Relaxed structures: P63mc GaN(11-20) on Cmc21 Ca3Ti2O7(100)

1 cell of GaN(11-20) on 1 of Ca3Ti2O7(100), with [1-100] along [010]; the film is strained by +4.9% and −2.0% in the plane and −0.3% along its normal. The learned potential PET-MAD placed the film on the substrate, for up to three pairs of terminations. DFT then relaxed up to 6 Å on each side of the interface, with the rest of the substrate held and the rest of the film rigid, and the same atoms of each slab alone.

The interface (12 Ca, 24 Ga, 24 N, 28 O and 8 Ti atoms), relaxed in r2SCAN+rVV10:
96
Lattice="5.3996 0 0 0 5.4357 0 0 0 50.4" pbc="T T F"
O 3.705 0.065 6.964
O 1.698 2.784 6.963
Ca 1.457 0.459 7.175
Ca 3.951 3.181 7.176
O 5.151 1.801 8.586
O 0.252 4.52 8.587
Ti 4.054 0.261 8.819
Ti 1.35 2.978 8.818
O 2.455 1.294 9.12
O 2.946 4.013 9.121
Ca 1.363 0.009 10.782
O 4.432 0.291 10.767
Ca 4.04 2.73 10.783
O 0.969 3.008 10.768
O 2.491 1.343 12.391
O 2.909 4.061 12.391
Ti 4.052 0.228 12.686
Ti 1.348 2.946 12.686
O 5.189 1.768 12.924
O 0.211 4.486 12.924
Ca 1.393 0.407 14.398
Ca 4.006 3.125 14.398
O 3.713 0.103 14.592
O 1.687 2.821 14.592
O 1.013 0.103 16.625
O 4.387 2.821 16.625
Ca 4.093 0.407 16.819
Ca 1.306 3.125 16.819
O 2.489 1.768 18.294
O 2.911 4.486 18.294
Ti 1.352 0.228 18.531
Ti 4.048 2.946 18.531
O 5.191 1.343 18.826
O 0.209 4.061 18.826
Ca 4.083 0.009 20.464
O 1.737 0.282 20.454
Ca 1.315 2.726 20.464
O 3.662 2.999 20.454
O 5.229 1.391 22.09
O 0.17 4.109 22.09
Ti 1.377 0.222 22.372
Ti 4.018 2.941 22.373
O 2.49 1.77 22.589
O 2.909 4.488 22.589
Ca 4.171 0.382 24.053
Ca 1.225 3.099 24.052
O 1.058 0.073 24.304
O 4.339 2.791 24.304
Ga 1.81 0.461 26.12
N 1.856 2.373 26.105
Ga 3.587 3.179 26.12
N 3.541 5.091 26.105
Ga 4.468 0.385 27.618
N 4.527 2.388 27.609
Ga 0.929 3.102 27.618
N 0.87 5.106 27.609
Ga 1.786 0.388 29.205
N 1.801 2.394 29.219
Ga 3.61 3.106 29.205
N 3.596 5.113 29.219
Ga 4.492 0.388 30.79
N 4.495 2.393 30.786
Ga 0.904 3.105 30.79
N 0.901 5.11 30.785
Ga 1.793 0.385 32.369
N 1.79 2.393 32.37
Ga 3.602 3.103 32.37
N 3.606 5.112 32.369
Ga 4.493 0.385 33.956
N 4.49 2.393 33.957
Ga 0.902 3.103 33.957
N 0.906 5.112 33.956
Ga 1.793 0.385 35.543
N 1.79 2.393 35.543
Ga 3.602 3.103 35.543
N 3.606 5.112 35.543
Ga 4.493 0.385 37.13
N 4.49 2.393 37.13
Ga 0.902 3.103 37.13
N 0.906 5.112 37.13
Ga 1.793 0.385 38.716
N 1.79 2.393 38.717
Ga 3.602 3.103 38.717
N 3.606 5.112 38.716
Ga 4.5 0.392 40.278
N 4.481 2.399 40.304
Ga 0.897 3.109 40.279
N 0.914 5.117 40.303
Ga 1.815 0.381 41.928
N 1.791 2.388 41.897
Ga 3.583 3.099 41.928
N 3.605 5.106 41.895
Ga 4.69 0.527 43.239
Ga 0.709 3.245 43.241
N 4.495 2.35 43.452
N 0.902 5.068 43.45

The strained slab of P63mc GaN(11-20) alone (24 Ga and 24 N atoms), relaxed in r2SCAN+rVV10:
48
Lattice="5.3996 0 0 0 5.4357 0 0 0 30.72" pbc="T T F"
N 1.798 2.356 6.663
N 3.594 5.074 6.663
Ga 1.983 0.532 6.866
Ga 3.409 3.25 6.866
Ga 4.51 0.383 8.182
N 4.49 2.388 8.215
Ga 0.882 3.101 8.182
N 0.901 5.106 8.215
Ga 1.798 0.391 9.828
N 1.78 2.4 9.812
Ga 3.594 3.109 9.828
N 3.611 5.118 9.812
Ga 4.491 0.389 11.391
N 4.489 2.395 11.397
Ga 0.9 3.107 11.392
N 0.901 5.113 11.396
Ga 1.79 0.39 12.977
N 1.787 2.398 12.977
Ga 3.599 3.108 12.977
N 3.603 5.117 12.977
Ga 4.49 0.39 14.563
N 4.487 2.398 14.564
Ga 0.899 3.108 14.564
N 0.903 5.117 14.563
Ga 1.79 0.39 16.15
N 1.787 2.398 16.151
Ga 3.599 3.108 16.151
N 3.603 5.117 16.15
Ga 4.49 0.39 17.737
N 4.487 2.398 17.738
Ga 0.899 3.108 17.738
N 0.903 5.117 17.737
Ga 1.79 0.39 19.324
N 1.787 2.398 19.324
Ga 3.599 3.108 19.324
N 3.603 5.117 19.324
Ga 4.497 0.397 20.885
N 4.479 2.404 20.911
Ga 0.894 3.114 20.886
N 0.911 5.122 20.911
Ga 1.813 0.386 22.535
N 1.789 2.393 22.504
Ga 3.58 3.104 22.536
N 3.603 5.111 22.503
Ga 4.687 0.532 23.846
Ga 0.706 3.25 23.848
N 4.492 2.355 24.059
N 0.9 5.073 24.058
